Relaxed surfaces of LaHgRh (P-62m)

Miller indices refer to the conventional cell with roughly a = 7.5 Å, c = 4.1 Å. A slab's termination, or an adsorbate's site, needn't be the most stable one. Unless it was free, the lattice is the bulk crystal's, which may come from another functional.

A (10-10) slab (12 Hg, 12 La and 12 Rh atoms), relaxed in r2SCAN:
36
Lattice="7.6712 0 0 0 8.0919 0 0 0 28.9269" pbc="T T F"
Hg 1.433 3.663 7.95
La 5.288 2.495 8.264
Hg 4.732 5.946 8.615
Hg 6.876 7.809 9.448
Rh 6.734 3.903 9.513
Rh 3.728 3.759 10.035
Rh 4.138 0.121 10.21
La 1.736 1.705 10.527
La 1.696 5.723 10.504
La 5.585 5.743 11.822
La 5.609 1.762 11.85
Rh 0.218 3.744 12.074
Rh 0.287 7.668 12.16
Hg 3.031 3.718 12.809
Hg 3.082 7.786 12.807
La 0.972 5.763 14.439
Rh 4.145 5.753 14.416
Hg 6.08 7.791 14.433
La 0.972 1.717 14.488
Rh 4.145 1.707 14.511
Hg 6.08 3.745 14.494
Hg 3.082 3.74 16.12
Hg 3.031 7.764 16.118
Rh 0.287 3.622 16.767
Rh 0.218 7.79 16.853
La 5.585 1.697 17.105
La 5.609 5.808 17.077
La 1.696 1.677 18.423
La 1.736 5.751 18.4
Rh 4.138 4.167 18.717
Rh 3.728 7.804 18.892
Rh 6.734 7.949 19.414
Hg 6.876 3.764 19.479
Hg 4.732 1.9 20.312
La 5.288 6.541 20.663
Hg 1.433 7.709 20.977

A (10-10) slab (6 Hg, 6 La and 6 Rh atoms), relaxed in r2SCAN with the first 7 atoms held:
18
Lattice="4.0459 0 0 0 7.6712 0 0 0 27.234" pbc="T T F"
Hg 0 6.694 11.078
Rh 2.023 0 12.771
Hg 0 1.955 12.771
La 2.023 4.59 12.771
Hg 0 6.694 14.463
Rh 0 3.836 14.985
La 2.023 1.54 15.439
Hg 0 2.666 7.708
Rh 0 7.667 8.535
La 2.023 5.541 8.733
La 2.023 1.531 10.092
Rh 0 3.902 10.338
La 2.023 5.361 16.778
Rh 0 7.421 17.524
Hg 0 2.745 17.597
La 2.023 0.858 19.358
Rh 2.023 3.291 19.394
Hg 0 5.333 19.502

A (11-21) slab (12 Hg, 12 La and 12 Rh atoms), relaxed in r2SCAN with the first 18 atoms held:
36
Lattice="8.6728 0 0 -1.5052 8.5412 0 0 0 25.3825" pbc="T T F"
Rh 7.168 5.096 10.604
Rh 3.775 7.943 10.604
La 5.556 2.47 10.877
La 1.469 5.901 10.877
Hg 2.752 0.646 11.313
Hg 0.158 2.822 11.313
La 6.749 8.042 11.448
Rh 2.831 3.374 11.995
Hg 4.639 5.529 11.968
Rh 7.168 1.651 13.387
Rh 0.382 7.345 13.387
La 7.444 4.72 13.661
La 3.356 8.15 13.661
Hg 4.639 2.895 14.096
Hg 2.046 5.072 14.096
La 1.469 1.75 14.231
Rh 4.719 5.623 14.779
Hg 6.527 7.778 14.752
La 3.635 0.181 8.206
La -0.453 3.611 8.206
Rh 5.508 2.982 8.272
Rh 1.981 5.942 8.272
Hg 6.981 0.54 8.473
Hg -0.68 6.969 8.473
La 4.848 5.777 8.7
Hg 2.753 3.281 9.028
Rh 0.941 1.121 9.2
Rh 3.828 1.201 16.186
Rh 0.519 3.979 16.186
La 6.833 1.782 16.439
La 0.57 7.039 16.439
La 3.285 3.915 16.867
Hg 6.561 5.155 16.919
Hg 3.938 7.356 16.919
Rh 6.715 8.002 17.402
Hg 1.28 1.525 17.601

A (10-11) slab (18 Hg, 18 La and 18 Rh atoms), relaxed in r2SCAN:
54
Lattice="7.6712 0 0 0 15.557 0 0 0 26.0067" pbc="T T F"
La 3.311 14.833 7.981
Hg 7.422 7.185 8.333
Rh 3.698 1.586 8.547
Hg 4.976 8.975 8.593
Hg 0.985 1.73 8.82
Rh 0.06 9.883 8.943
La 6.481 12.118 9.232
La 2.158 5.008 9.256
Hg 6.048 0.123 9.417
Rh 2.169 7.535 9.763
La 6.047 3.462 9.935
La 2.539 10.884 9.908
Rh 4.287 13.579 10.207
Hg 4.817 6.463 10.431
Hg 1.381 13.954 10.444
Rh 7.574 5.669 10.726
La 3.248 1.038 11.298
La 7.13 8.781 11.319
Rh 3.893 8.948 11.259
Rh 0.172 0.852 11.383
Rh 3.99 3.959 11.713
Rh 0.213 11.69 11.713
Hg 1.08 3.513 12.095
Hg 5.076 11.387 12.07
La 6.481 14.365 12.529
La 2.339 6.588 12.626
Hg 5.857 2.083 12.925
Hg 2.021 9.905 13.082
La 6.175 5.4 13.381
La 2.645 13.18 13.477
Hg 1.24 0.601 13.937
Hg 4.916 8.475 13.911
Rh 4.049 0.297 14.293
Rh 0.155 8.029 14.293
Rh 4.007 11.135 14.624
Rh 0.057 3.04 14.748
La 3.295 3.206 14.687
La 7.084 10.95 14.709
Rh 3.739 6.319 15.281
Hg 0.982 5.524 15.576
Hg 5.216 13.59 15.562
Rh 0.451 13.966 15.8
La 6.375 1.104 16.098
La 2.211 8.525 16.072
Rh 6.005 4.452 16.243
Hg 2.212 11.865 16.589
La 5.993 6.979 16.751
La 2.646 15.426 16.775
Rh 3.896 2.105 17.064
Hg 4.821 10.257 17.186
Hg 1.14 3.012 17.414
Rh 7.534 10.401 17.46
Hg 3.587 4.803 17.674
La 7.146 12.711 18.025

A (20-21) slab (12 Hg, 12 La and 12 Rh atoms), relaxed in r2SCAN with the first 15 atoms held:
36
Lattice="7.6712 0 0 3.8356 10.4697 0 0 0 25.1308" pbc="T T F"
Rh 3.836 7.659 11.243
La 9.966 10.34 11.166
Hg 8.649 7.328 11.646
Hg 0.977 2.053 11.696
La 3.081 4.691 11.671
Rh 7.671 4.691 11.671
Rh 3.836 1.722 12.099
La 6.131 9.511 12.176
Hg 5.716 6.254 12.955
La 6.131 2.998 13.733
Rh 7.671 0.317 13.81
La 3.081 7.818 14.238
Rh 7.671 7.818 14.238
Hg 8.649 10.455 14.214
Hg 8.649 5.18 14.263
Hg 5.896 0.149 7.95
La 10.025 7.25 8.756
La 2.918 1.585 8.993
Hg 8.576 4.236 8.989
Rh 8.101 1.487 9.073
Rh 3.705 4.933 9.065
Hg 4.976 9.303 9.077
Rh 7.91 9.036 9.541
La 6.105 6.351 9.677
Hg 5.732 3.059 10.193
La 2.326 2.146 14.739
Rh 3.849 4.799 14.876
Hg 5.788 9.44 15.708
La 5.975 6.16 16.315
Rh 7.771 3.677 16.419
Rh 3.746 7.519 16.753
Rh 4.401 0.418 16.859
La 6.804 0.377 16.892
Hg 4.949 3.096 16.907
Hg 8.629 8.114 16.954
La 2.083 4.936 17.251
